Relaxed structures: amorphous La0.8P0.2O1.7 on GaN

The learned potential PET-MAD made the insulator by melting and quenching. DFT then relaxed each cell, the stacks only partly.

A periodic stack with two interfaces, and hydrogen caps where the channel is cut (Ga120H18La29N120O70P7), relaxed in r2SCAN:
364
Lattice="9.5674 5.5237 0 -9.5674 5.5237 0 0 0 47.2833" pbc="T T T"
Ga -6.339 5.451 -0.004
Ga -1.526 8.352 0.005
Ga -1.604 2.763 0.426
Ga -3.187 5.504 0.415
N 3.298 7.388 0.541
N 4.769 4.593 0.605
N 1.6 4.699 0.567
N 8.011 4.653 0.641
N -6.398 7.352 0.574
N -3.148 7.373 0.631
N 0.052 7.386 0.603
N 1.621 10.1 0.644
N 0.038 1.888 0.652
N -4.763 4.588 0.746
N 6.418 7.301 0.741
N -1.577 4.607 0.754
Ga 3.185 1.839 2.538
Ga 1.606 4.625 2.525
Ga 4.77 4.61 2.543
Ga 0.018 7.372 2.548
Ga 3.196 7.359 2.51
Ga 0.033 1.83 2.619
Ga 7.975 4.619 2.571
Ga -3.187 7.399 2.617
Ga 1.595 10.111 2.567
Ga -4.808 4.588 2.665
Ga -1.571 4.614 2.703
Ga 6.359 7.341 2.656
N 0 0 3.237
N -4.784 2.762 3.237
N -1.595 2.762 3.237
N 1.595 2.762 3.237
N 4.784 2.762 3.237
N -6.378 5.524 3.237
N -3.189 5.524 3.237
N 0 5.524 3.237
N 3.189 5.524 3.237
N 6.378 5.524 3.237
N -1.595 8.286 3.237
N 1.595 8.286 3.237
Ga 0 0 5.194
Ga -4.784 2.762 5.194
Ga -1.595 2.762 5.194
Ga 1.595 2.762 5.194
Ga 4.784 2.762 5.194
Ga -6.378 5.524 5.194
Ga -3.189 5.524 5.194
Ga 0 5.524 5.194
Ga 3.189 5.524 5.194
Ga 6.378 5.524 5.194
Ga -1.595 8.286 5.194
Ga 1.595 8.286 5.194
N -3.189 1.841 5.835
N 0 1.841 5.835
N 3.189 1.841 5.835
N -7.973 4.603 5.835
N -4.784 4.603 5.835
N -1.595 4.603 5.835
N 1.595 4.603 5.835
N 4.784 4.603 5.835
N 7.973 4.603 5.835
N -3.189 7.365 5.835
N 0 7.365 5.835
N 3.189 7.365 5.835
Ga -3.189 1.841 7.791
Ga 0 1.841 7.791
Ga 3.189 1.841 7.791
Ga -7.973 4.603 7.791
Ga -4.784 4.603 7.791
Ga -1.595 4.603 7.791
Ga 1.595 4.603 7.791
Ga 4.784 4.603 7.791
Ga 7.973 4.603 7.791
Ga -3.189 7.365 7.791
Ga 0 7.365 7.791
Ga 3.189 7.365 7.791
N 0 0 8.432
N -4.784 2.762 8.432
N -1.595 2.762 8.432
N 1.595 2.762 8.432
N 4.784 2.762 8.432
N -6.378 5.524 8.432
N -3.189 5.524 8.432
N 0 5.524 8.432
N 3.189 5.524 8.432
N 6.378 5.524 8.432
N -1.595 8.286 8.432
N 1.595 8.286 8.432
Ga 0 0 10.389
Ga -4.784 2.762 10.389
Ga -1.595 2.762 10.389
Ga 1.595 2.762 10.389
Ga 4.784 2.762 10.389
Ga -6.378 5.524 10.389
Ga -3.189 5.524 10.389
Ga 0 5.524 10.389
Ga 3.189 5.524 10.389
Ga 6.378 5.524 10.389
Ga -1.595 8.286 10.389
Ga 1.595 8.286 10.389
N -3.189 1.841 11.029
N 0 1.841 11.029
N 3.189 1.841 11.029
N -7.973 4.603 11.029
N -4.784 4.603 11.029
N -1.595 4.603 11.029
N 1.595 4.603 11.029
N 4.784 4.603 11.029
N 7.973 4.603 11.029
N -3.189 7.365 11.029
N 0 7.365 11.029
N 3.189 7.365 11.029
H -3.189 1.841 12.049
H 0 1.841 12.049
H 3.189 1.841 12.049
H -7.973 4.603 12.049
H -1.595 4.603 12.049
H 4.784 4.603 12.049
H -3.189 7.365 12.049
H 0 7.365 12.049
H 3.189 7.365 12.049
H -3.189 1.841 16.009
H 0 1.841 16.009
H 3.189 1.841 16.009
H -7.973 4.603 16.009
H -1.595 4.603 16.009
H 4.784 4.603 16.009
H -3.189 7.365 16.009
H 0 7.365 16.009
H 3.189 7.365 16.009
N -3.189 1.841 17.029
N 0 1.841 17.029
N 3.189 1.841 17.029
N -7.973 4.603 17.029
N -4.784 4.603 17.029
N -1.595 4.603 17.029
N 1.595 4.603 17.029
N 4.784 4.603 17.029
N 7.973 4.603 17.029
N -3.189 7.365 17.029
N 0 7.365 17.029
N 3.189 7.365 17.029
Ga 0 0 17.669
Ga -4.784 2.762 17.669
Ga -1.595 2.762 17.669
Ga 1.595 2.762 17.669
Ga 4.784 2.762 17.669
Ga -6.378 5.524 17.669
Ga -3.189 5.524 17.669
Ga 0 5.524 17.669
Ga 3.189 5.524 17.669
Ga 6.378 5.524 17.669
Ga -1.595 8.286 17.669
Ga 1.595 8.286 17.669
N 0 0 19.626
N -4.784 2.762 19.626
N -1.595 2.762 19.626
N 1.595 2.762 19.626
N 4.784 2.762 19.626
N -6.378 5.524 19.626
N -3.189 5.524 19.626
N 0 5.524 19.626
N 3.189 5.524 19.626
N 6.378 5.524 19.626
N -1.595 8.286 19.626
N 1.595 8.286 19.626
Ga -3.189 1.841 20.266
Ga 0 1.841 20.266
Ga 3.189 1.841 20.266
Ga -7.973 4.603 20.266
Ga -4.784 4.603 20.266
Ga -1.595 4.603 20.266
Ga 1.595 4.603 20.266
Ga 4.784 4.603 20.266
Ga 7.973 4.603 20.266
Ga -3.189 7.365 20.266
Ga 0 7.365 20.266
Ga 3.189 7.365 20.266
N -3.189 1.841 22.223
N 0 1.841 22.223
N 3.189 1.841 22.223
N -7.973 4.603 22.223
N -4.784 4.603 22.223
N -1.595 4.603 22.223
N 1.595 4.603 22.223
N 4.784 4.603 22.223
N 7.973 4.603 22.223
N -3.189 7.365 22.223
N 0 7.365 22.223
N 3.189 7.365 22.223
Ga 0 0 22.863
Ga -4.784 2.762 22.863
Ga -1.595 2.762 22.863
Ga 1.595 2.762 22.863
Ga 4.784 2.762 22.863
Ga -6.378 5.524 22.863
Ga -3.189 5.524 22.863
Ga 0 5.524 22.863
Ga 3.189 5.524 22.863
Ga 6.378 5.524 22.863
Ga -1.595 8.286 22.863
Ga 1.595 8.286 22.863
N 0 0 24.82
N -4.784 2.762 24.82
N -1.595 2.762 24.82
N 1.595 2.762 24.82
N 4.784 2.762 24.82
N -6.378 5.524 24.82
N -3.189 5.524 24.82
N 0 5.524 24.82
N 3.189 5.524 24.82
N 6.378 5.524 24.82
N -1.595 8.286 24.82
N 1.595 8.286 24.82
Ga 4.779 4.6 25.445
Ga -3.202 7.354 25.42
Ga -3.186 1.847 25.465
Ga 3.17 1.842 25.454
Ga -0.007 1.852 25.506
Ga -7.982 4.608 25.486
Ga -4.789 4.589 25.463
Ga -1.587 4.598 25.482
Ga 1.582 4.598 25.47
Ga 7.975 4.629 25.454
Ga 0.026 7.349 25.462
Ga 3.183 7.372 25.467
N 3.152 1.829 27.385
N -0.05 1.872 27.435
N -4.804 4.546 27.425
N -8.008 4.636 27.429
N -1.61 4.607 27.411
N 1.551 4.611 27.397
N 4.752 4.561 27.395
N -3.204 7.343 27.4
N 6.345 7.33 27.395
N 0.008 7.365 27.436
N 3.15 7.365 27.407
N 7.939 4.613 27.462
Ga -1.594 8.274 27.742
Ga 3.132 5.503 27.943
Ga -6.402 5.516 27.99
Ga -3.188 5.465 28.012
Ga 6.328 5.517 28.036
Ga 4.764 8.221 28.049
Ga -4.83 8.252 27.975
Ga 1.554 2.776 28.121
Ga 1.587 8.334 28.147
Ga -0.019 0.063 28.168
Ga -1.66 2.763 28.151
Ga -0.033 5.498 28.171
O -3.544 5.631 29.841
O 3.347 5.579 29.834
O -4.808 7.846 29.833
O -0.098 0.172 29.946
O -2.009 2.953 29.891
O 1.629 2.953 29.893
O 5.883 5.505 29.869
O -6.085 5.642 29.868
O 4.688 7.744 29.921
O 1.617 8.507 29.934
O -0.049 5.554 29.957
P 4.653 6.255 30.401
P -4.784 6.368 30.361
La -0.307 3.07 31.347
La 1.322 6.646 31.395
La -8.378 4.885 31.518
La 3.066 3.179 31.815
O 4.496 6.218 31.899
O -4.8 6.409 31.855
La -3.732 3.237 32.285
O 1.619 1.548 32.435
O -2.005 1.482 32.585
O 1.32 4.615 32.618
O 0.767 8.403 32.703
O -1.93 4.338 32.836
O 4.376 3.409 33.697
O 9.108 5.378 33.753
P -1.435 1.061 33.95
O 4.804 8.052 34.115
La -4.055 6.964 34.231
O -5.821 5.474 34.332
O -0.577 2.224 34.518
La -0.391 4.787 34.603
La 4.556 5.591 34.586
O 6.999 6.152 34.89
La -7.895 6.479 34.865
O -1.772 6.732 34.866
La -0.235 8.587 34.87
O 1.1 6.696 35.648
La -5.673 3.773 35.855
O 1.533 9.86 35.948
O 3.457 6.938 36.417
O 2.314 4.713 36.475
O 5.29 4.653 36.506
O -4.276 6.836 36.492
P 2.105 6.219 36.739
O 2.098 1.986 36.782
O -0.859 4.619 36.794
O -0.934 8.484 37.092
O -3.654 3.26 37.195
La -2.174 6.522 37.329
O -0.743 0.889 37.35
La 6.561 6.319 37.442
La 4 3.033 37.65
La 0.309 2.971 37.94
La 0.381 10.088 38.036
O 1.7 6.54 38.182
P -3.996 3.62 38.674
O -5.497 3.981 38.716
O -3.078 4.758 39.168
O 7.368 4.84 39.205
O -3.21 8.054 39.186
O 2.217 3.621 39.364
O -3.682 2.362 39.521
O 4.921 4.585 39.597
O -8.252 5.987 39.78
P 6.277 3.911 39.862
O -0.581 2.436 40.203
La 2.695 5.779 40.481
O 0.26 9.069 40.544
La -6.93 4.335 40.849
O -5.469 6.516 40.797
La -0.981 7.216 40.899
La 8.728 5.635 41.072
La 1.643 2.434 41.156
O 0.536 5.539 41.206
O -2.907 9.338 41.343
La -2.19 3.576 41.362
O -3.063 6.048 41.846
P -4.606 6.198 42.005
O 2.908 7.761 42.032
O 2.874 4.266 42.472
O -5.08 4.817 42.556
O -8.067 5.597 42.612
O -3.282 2.307 42.878
O -0.331 3.19 42.959
O -4.794 7.272 43.094
O -0.8 7.263 43.136
O 8.13 5.378 43.193
La 0.975 5.026 43.761
La 4.931 4.403 43.925
La 4.04 8.377 44.031
La 0.136 9.362 44.034
La -7.041 6.775 44.366
La -1.743 1.721 44.452
La -2.52 6.719 44.456
O 3.288 5.575 45.196
O 1.81 8.251 45.316
O 1.501 3.05 45.387
O 6.268 5.641 45.432
O -4.656 8.171 45.424
O 0.291 0.254 45.466
O -6.067 5.15 45.502
O -0.731 5.465 45.502
O -1.595 8.467 45.48
O -3.807 3.082 45.636
Ga 3.234 5.559 47.044
Ga 1.679 8.283 47.138
Ga 4.781 2.76 47.223
Ga 1.595 2.866 47.191
Ga 6.377 5.484 47.225
Ga -0.045 5.561 47.201
Ga -4.618 2.79 47.256
Ga -9.496 5.548 47.252

A periodic stack with two interfaces, and hydrogen caps where the channel is cut (Ga120H18La29N120O70P7), relaxed in r2SCAN:
364
Lattice="9.5674 5.5237 0 -9.5674 5.5237 0 0 0 46.9873" pbc="T T T"
Ga 3.172 5.515 0.046
Ga 1.572 8.251 0.009
Ga -6.225 5.692 0.112
Ga -4.817 8.118 0.076
Ga -3.22 5.556 0.439
N -7.876 4.641 0.535
N 0.017 1.835 0.597
N -3.228 1.872 0.612
N 4.771 4.518 0.567
N 1.547 4.647 0.614
N 7.959 4.686 0.555
N 3.23 7.376 0.595
N -1.621 4.593 0.673
N -3.168 7.399 0.737
N -0.051 7.408 0.661
N 3.117 1.923 0.809
N -4.791 4.616 0.78
Ga -7.965 4.612 2.544
Ga 7.974 4.624 2.535
Ga -3.198 1.85 2.562
Ga 0.01 1.833 2.552
Ga -1.576 4.588 2.634
Ga 1.587 4.603 2.572
Ga 4.785 4.592 2.57
Ga -0.01 7.37 2.587
Ga 3.2 7.374 2.562
Ga 3.174 1.854 2.681
Ga -4.803 4.586 2.686
Ga -3.181 7.394 2.671
N 0 0 3.237
N -4.784 2.762 3.237
N -1.595 2.762 3.237
N 1.595 2.762 3.237
N 4.784 2.762 3.237
N -6.378 5.524 3.237
N -3.189 5.524 3.237
N 0 5.524 3.237
N 3.189 5.524 3.237
N 6.378 5.524 3.237
N -1.595 8.286 3.237
N 1.595 8.286 3.237
Ga 0 0 5.194
Ga -4.784 2.762 5.194
Ga -1.595 2.762 5.194
Ga 1.595 2.762 5.194
Ga 4.784 2.762 5.194
Ga -6.378 5.524 5.194
Ga -3.189 5.524 5.194
Ga 0 5.524 5.194
Ga 3.189 5.524 5.194
Ga 6.378 5.524 5.194
Ga -1.595 8.286 5.194
Ga 1.595 8.286 5.194
N -3.189 1.841 5.834
N 0 1.841 5.834
N 3.189 1.841 5.834
N -7.973 4.603 5.834
N -4.784 4.603 5.834
N -1.595 4.603 5.834
N 1.595 4.603 5.834
N 4.784 4.603 5.834
N 7.973 4.603 5.834
N -3.189 7.365 5.834
N 0 7.365 5.834
N 3.189 7.365 5.834
Ga -3.189 1.841 7.792
Ga 0 1.841 7.792
Ga 3.189 1.841 7.792
Ga -7.973 4.603 7.792
Ga -4.784 4.603 7.792
Ga -1.595 4.603 7.792
Ga 1.595 4.603 7.792
Ga 4.784 4.603 7.792
Ga 7.973 4.603 7.792
Ga -3.189 7.365 7.792
Ga 0 7.365 7.792
Ga 3.189 7.365 7.792
N 0 0 8.432
N -4.784 2.762 8.432
N -1.595 2.762 8.432
N 1.595 2.762 8.432
N 4.784 2.762 8.432
N -6.378 5.524 8.432
N -3.189 5.524 8.432
N 0 5.524 8.432
N 3.189 5.524 8.432
N 6.378 5.524 8.432
N -1.595 8.286 8.432
N 1.595 8.286 8.432
Ga 0 0 10.389
Ga -4.784 2.762 10.389
Ga -1.595 2.762 10.389
Ga 1.595 2.762 10.389
Ga 4.784 2.762 10.389
Ga -6.378 5.524 10.389
Ga -3.189 5.524 10.389
Ga 0 5.524 10.389
Ga 3.189 5.524 10.389
Ga 6.378 5.524 10.389
Ga -1.595 8.286 10.389
Ga 1.595 8.286 10.389
N -3.189 1.841 11.029
N 0 1.841 11.029
N 3.189 1.841 11.029
N -7.973 4.603 11.029
N -4.784 4.603 11.029
N -1.595 4.603 11.029
N 1.595 4.603 11.029
N 4.784 4.603 11.029
N 7.973 4.603 11.029
N -3.189 7.365 11.029
N 0 7.365 11.029
N 3.189 7.365 11.029
H -3.189 1.841 12.049
H 0 1.841 12.049
H 3.189 1.841 12.049
H -7.973 4.603 12.049
H -1.595 4.603 12.049
H 4.784 4.603 12.049
H -3.189 7.365 12.049
H 0 7.365 12.049
H 3.189 7.365 12.049
H -3.189 1.841 16.009
H 0 1.841 16.009
H 3.189 1.841 16.009
H -7.973 4.603 16.009
H -1.595 4.603 16.009
H 4.784 4.603 16.009
H -3.189 7.365 16.009
H 0 7.365 16.009
H 3.189 7.365 16.009
N -3.189 1.841 17.029
N 0 1.841 17.029
N 3.189 1.841 17.029
N -7.973 4.603 17.029
N -4.784 4.603 17.029
N -1.595 4.603 17.029
N 1.595 4.603 17.029
N 4.784 4.603 17.029
N 7.973 4.603 17.029
N -3.189 7.365 17.029
N 0 7.365 17.029
N 3.189 7.365 17.029
Ga 0 0 17.669
Ga -4.784 2.762 17.669
Ga -1.595 2.762 17.669
Ga 1.595 2.762 17.669
Ga 4.784 2.762 17.669
Ga -6.378 5.524 17.669
Ga -3.189 5.524 17.669
Ga 0 5.524 17.669
Ga 3.189 5.524 17.669
Ga 6.378 5.524 17.669
Ga -1.595 8.286 17.669
Ga 1.595 8.286 17.669
N 0 0 19.626
N -4.784 2.762 19.626
N -1.595 2.762 19.626
N 1.595 2.762 19.626
N 4.784 2.762 19.626
N -6.378 5.524 19.626
N -3.189 5.524 19.626
N 0 5.524 19.626
N 3.189 5.524 19.626
N 6.378 5.524 19.626
N -1.595 8.286 19.626
N 1.595 8.286 19.626
Ga -3.189 1.841 20.266
Ga 0 1.841 20.266
Ga 3.189 1.841 20.266
Ga -7.973 4.603 20.266
Ga -4.784 4.603 20.266
Ga -1.595 4.603 20.266
Ga 1.595 4.603 20.266
Ga 4.784 4.603 20.266
Ga 7.973 4.603 20.266
Ga -3.189 7.365 20.266
Ga 0 7.365 20.266
Ga 3.189 7.365 20.266
N -3.189 1.841 22.223
N 0 1.841 22.223
N 3.189 1.841 22.223
N -7.973 4.603 22.223
N -4.784 4.603 22.223
N -1.595 4.603 22.223
N 1.595 4.603 22.223
N 4.784 4.603 22.223
N 7.973 4.603 22.223
N -3.189 7.365 22.223
N 0 7.365 22.223
N 3.189 7.365 22.223
Ga 0 0 22.863
Ga -4.784 2.762 22.863
Ga -1.595 2.762 22.863
Ga 1.595 2.762 22.863
Ga 4.784 2.762 22.863
Ga -6.378 5.524 22.863
Ga -3.189 5.524 22.863
Ga 0 5.524 22.863
Ga 3.189 5.524 22.863
Ga 6.378 5.524 22.863
Ga -1.595 8.286 22.863
Ga 1.595 8.286 22.863
N 0 0 24.82
N -4.784 2.762 24.82
N -1.595 2.762 24.82
N 1.595 2.762 24.82
N 4.784 2.762 24.82
N -6.378 5.524 24.82
N -3.189 5.524 24.82
N 0 5.524 24.82
N 3.189 5.524 24.82
N 6.378 5.524 24.82
N -1.595 8.286 24.82
N 1.595 8.286 24.82
Ga 1.582 4.615 25.347
Ga 4.795 4.606 25.378
Ga -6.372 7.354 25.353
Ga -3.179 1.836 25.506
Ga 0.007 1.84 25.487
Ga -4.78 4.589 25.518
Ga -1.595 4.611 25.508
Ga -3.204 7.363 25.526
Ga -0.001 7.373 25.498
Ga 3.188 7.355 25.502
Ga -1.592 10.114 25.475
Ga 1.591 10.126 25.497
N 1.541 4.633 27.221
N -6.371 7.314 27.227
N 4.819 4.606 27.265
N -0.006 7.389 27.447
N -1.579 10.069 27.402
N -3.11 1.798 27.469
N 0.096 1.856 27.481
N -4.799 4.508 27.496
N -1.59 4.639 27.471
N 3.189 7.251 27.501
N -3.296 7.36 27.544
N 1.593 10.115 27.461
Ga 1.753 2.864 27.823
Ga 3.179 5.31 27.902
Ga 4.604 2.842 27.964
Ga 6.384 5.421 28.045
Ga -6.374 5.561 28.02
Ga -1.521 2.79 28.118
Ga 0.056 5.547 28.057
Ga 1.613 8.268 28.12
Ga -0.041 11.018 28.092
Ga -3.224 5.472 28.198
Ga 4.822 8.144 28.155
Ga -1.636 8.25 28.151
O 3.131 3.662 29.185
O 6.159 5.035 29.802
O 0.633 5.443 29.791
O -6.288 6.123 29.771
O -1.294 2.79 29.935
O 9.273 5.559 29.935
O -3.251 5.374 30.044
O 4.838 7.849 29.989
O -1.646 8.024 29.973
O 1.804 8.368 29.973
La 1.232 1.671 30.788
La 6.852 6.73 31.026
La -5.562 4.288 31.08
La 2.589 6.391 31.089
La -3.691 7.402 31.194
La -0.983 4.82 31.344
La -0.046 9.069 31.284
O -7.994 5.291 31.916
O 0.188 2.892 32.368
O 4.625 5.681 32.356
O 0.876 6.172 32.442
O -4.98 5.903 32.649
O -2.113 6.542 32.632
O 6.141 3.71 32.838
O 3.203 8.256 32.774
O -3.018 3.394 33.011
O 3.63 3.478 33.135
P 4.831 4.412 33.22
O 7.332 6.231 33.337
O -0.119 8.936 33.694
La -7.464 4.834 34.003
La -3.347 5.397 34.198
La 5.13 7.42 34.152
La -0.892 2.403 34.327
La 0.354 6.78 34.509
O 4.97 4.91 34.701
La 7.697 4.492 34.834
O -0.958 4.821 34.973
O 0.024 0.28 35.121
O -5.296 4.031 35.241
La 3.32 2.964 35.631
O -6.877 6.482 35.626
O -3.836 7.795 35.642
O -2.706 2.042 35.902
O 1.999 8.882 36.104
P 3.523 8.945 36.438
O -1.483 7.658 36.491
O 1.276 5.847 36.587
O 4.028 7.502 36.615
O -3.047 5.71 36.806
P -2.952 7.264 36.778
O 0.821 2.607 37.153
La -8.728 5.507 37.218
La -0.635 4.809 37.295
O 8.079 5.024 37.636
O -5.908 4.244 37.712
O 3.101 3.315 37.99
La 6.336 6.931 37.979
O -3.4 7.728 38.166
P 1.736 2.801 38.43
La 2.074 6.984 38.414
O -2.622 3.637 38.997
La -4.208 5.269 39.036
O 1.011 9.139 38.951
O 1.877 1.392 39.08
O -0.207 6.405 39.079
La -1.265 8.622 39.172
O 1.004 3.832 39.289
O 4.305 7.013 39.435
O 6.989 6.457 40.394
O -2.677 6.21 40.602
O -5.494 4.345 40.818
La -0.837 4.351 40.822
La -7.721 4.98 40.769
O -0.658 10.411 40.856
O -0.32 1.819 41.169
P 8.216 6.207 41.261
La 5.151 7.846 41.337
O -2.451 8.455 41.647
P -2.579 6.964 41.93
O -2.532 3.614 42.33
O 1.291 8.838 42.533
O 0.642 4.224 42.63
O -1.273 6.467 42.626
O 7.835 6.053 42.754
O -7.287 6.25 42.879
O -3.763 6.615 42.852
O 4.007 6.825 43.299
O 4.732 4.422 43.504
La -0.997 9.369 43.52
La 1.106 6.22 43.629
La 0.142 2.101 43.702
La 3.795 2.248 43.711
La -6.96 4.195 44.149
La -2.617 4.66 44.236
P 4.441 5.706 44.261
O -9.305 5.387 44.997
O 3.15 5.465 45.147
O 1.948 2.666 45.157
O -1.536 2.821 45.171
O -4.801 3.646 45.179
O -0.399 5.553 45.178
O 5.61 6.078 45.196
O 1.415 8.075 45.189
O -2.07 8.446 45.187
O -5.116 6.654 45.695
Ga -9.517 5.53 46.828
Ga 1.602 2.796 46.948
Ga -4.772 2.853 46.851
Ga 6.3 5.568 46.933
Ga -1.627 8.334 46.925
Ga -1.593 2.732 46.977
Ga -0.066 5.571 46.955
